Relaxed surfaces of Sb3InSe6 (R3m)

Miller indices refer to the conventional cell with roughly a = 4.0 Å, c = 55.7 Å. A slab's termination, or an adsorbate's site, needn't be the most stable one. Unless it was free, the lattice is the bulk crystal's, which may come from another functional.

A (0001) slab (1 In, 3 Sb and 6 Se atoms), relaxed in r2SCAN+rVV10 with the first 4 atoms held:
10
Lattice="4.0163 0 0 -2.0082 3.4782 0 0 0 30.66" pbc="T T F"
Sb 0 0 12.495
Se 0 2.319 14.036
Se 2.008 1.159 16.963
In 0 0 18.28
Se 0 0 7.182
Sb 0 2.319 8.73
Se 2.008 1.159 10.61
Se 0 2.319 20.075
Sb 2.008 1.159 21.965
Se 0 0 23.491

A (11-20) slab (6 In, 18 Sb and 36 Se atoms), relaxed in r2SCAN+rVV10 with the first 20 atoms held:
60
Lattice="6.9565 0 0 2.3188 19.1575 0 0 0 24.3808" pbc="T T F"
Se 2.319 1.492 11.186
Se 4.638 4.33 11.186
Sb 6.956 5.886 11.186
Se 2.319 7.754 11.186
Sb 4.638 9.655 11.186
Se 6.956 11.196 11.186
Se 2.319 14.123 11.186
In 4.638 15.44 11.186
Se 6.956 17.226 11.186
Sb 2.319 19.121 11.186
Se 5.797 1.492 13.194
Se 1.159 4.33 13.194
Sb 3.478 5.886 13.194
Se 5.797 7.754 13.194
Sb 8.116 9.655 13.194
Se 3.478 11.196 13.194
Se 5.797 14.123 13.194
In 8.116 15.44 13.194
Se 3.478 17.226 13.194
Sb 5.797 19.121 13.194
Se 2.554 14.248 6.786
Se 4.439 4.464 7.066
Sb 6.615 5.834 7.092
Se 2.293 7.759 7.103
Sb 4.924 9.734 7.124
Se 7.11 11.079 7.112
Se 2.262 1.275 7.163
Se 6.726 16.901 7.204
Sb 2.493 19.02 7.228
In 4.665 15.366 7.576
Se 5.757 7.762 8.807
Se 5.751 1.322 8.944
Se 0.933 4.425 8.921
Sb 3.241 5.982 8.878
Sb 1.354 9.525 8.903
In 8.156 15.118 8.879
Se 3.619 11.105 8.972
Sb 5.799 18.948 9.05
Se 3.267 17.223 9.109
Se 5.836 13.87 9.363
Se 2.358 13.87 15.018
Se 6.745 17.223 15.271
Sb 2.321 18.948 15.331
Se 2.272 1.322 15.436
Se 7.097 11.105 15.408
Se 4.412 4.425 15.46
Sb 6.719 5.982 15.502
Sb 4.832 9.525 15.478
In 4.677 15.118 15.502
Se 2.279 7.762 15.574
In 8.144 15.366 16.805
Se 5.74 1.275 17.218
Se 3.248 16.901 17.177
Sb 5.972 19.02 17.153
Se 0.961 4.464 17.315
Sb 3.136 5.834 17.289
Se 5.771 7.759 17.278
Sb 1.446 9.734 17.257
Se 3.632 11.079 17.269
Se 6.032 14.248 17.595

A (0001) slab (1 In, 3 Sb and 6 Se atoms), relaxed in r2SCAN+rVV10 with the first 4 atoms held:
10
Lattice="4.0163 0 0 -2.0082 3.4782 0 0 0 30.5712" pbc="T T F"
Sb 0 0 12.168
Se 0 2.319 13.697
Se 2.008 1.159 16.535
Sb 0 0 18.091
Se 0 0 7.176
In 0 2.319 8.479
Se 2.008 1.159 10.286
Se 0 2.319 19.966
Sb 2.008 1.159 21.853
Se 0 0 23.394

A (10-17) slab (4 In, 12 Sb and 24 Se atoms), relaxed in r2SCAN+rVV10 with the first 15 atoms held:
40
Lattice="4.0163 0 0 -2.0082 20.8058 0 0 0 27.2247" pbc="T T F"
Se 2.008 11.791 11.297
Sb 0 13.988 11.626
Se 2.008 15.848 12.097
Se 0 18.913 12.057
Sb 2.008 20.798 12.518
Se 2.008 2.165 12.857
Sb 0 4.368 13.183
Se 2.008 6.239 13.649
Se 0 9.386 13.575
In 2.008 11.051 14.129
Se 0 13.147 14.5
Sb 2.008 15.345 14.828
Se 0 17.205 15.299
Se 2.008 20.27 15.26
Sb 2.008 1.349 15.721
Se 0 6.758 6.798
In 2.008 7.637 8.056
Se 0 10.308 8.405
Sb 2.008 12.347 8.661
Se 0 14.338 9.03
Se 2.008 17.408 8.984
Sb 0 19.086 9.363
Se 0 0.739 9.739
Sb 2.008 2.647 10.169
Se 0 4.682 10.635
Se 2.008 7.738 10.64
In 0 9.473 10.913
Se 0 3.556 16.291
Sb 2.008 5.813 16.599
Se 2.008 10.774 16.802
Se 0 7.709 16.983
In 0 12.605 17.13
Se 2.008 14.338 17.786
Sb 0 16.904 17.998
Se 2.008 0.975 18.307
Se 2.008 18.579 18.389
Sb 0 2.98 18.862
Se 2.008 4.967 19.271
Sb 0 7.532 19.664
Se 2.008 9.196 20.059

A (1 0 -1 10) slab (4 In, 12 Sb and 24 Se atoms), relaxed in r2SCAN+rVV10 with the first 20 atoms held:
40
Lattice="4.0163 0 0 0 22.3928 0 0 0 23.8552" pbc="T T F"
Se 2.008 1.877 10.146
Se 0 12.891 10.256
Sb 2.008 14.822 10.443
In 0 3.604 10.456
Se 2.008 5.732 10.523
Sb 0 7.954 10.534
Se 0 17.021 10.467
Sb 2.008 19.247 10.475
Se 2.008 9.863 10.734
Se 0 21.166 10.669
Se 0 3.678 13.121
Se 2.008 14.691 13.232
In 2.008 5.405 13.431
Sb 0 16.623 13.418
Se 2.008 18.822 13.443
Se 0 7.533 13.499
Sb 2.008 9.755 13.509
Sb 0 21.048 13.451
Se 2.008 0.574 13.645
Se 0 11.664 13.709
Se 0 0.391 6.488
Se 2.008 11.016 7.414
In 2.008 1.446 7.603
Sb 0 12.73 7.561
Se 2.008 15.231 7.578
Se 0 4.037 7.747
Sb 0 17.185 7.745
Sb 2.008 6.019 7.772
Se 0 8.051 7.937
Se 2.008 19.283 7.908
Se 0 16.597 15.996
Se 2.008 5.526 16.142
In 0 7.377 16.178
Sb 2.008 18.697 16.161
Sb 2.008 0.771 16.337
Se 0 20.642 16.312
Sb 0 11.764 16.426
Se 0 2.479 16.482
Se 2.008 9.204 16.559
Se 2.008 13.479 16.556
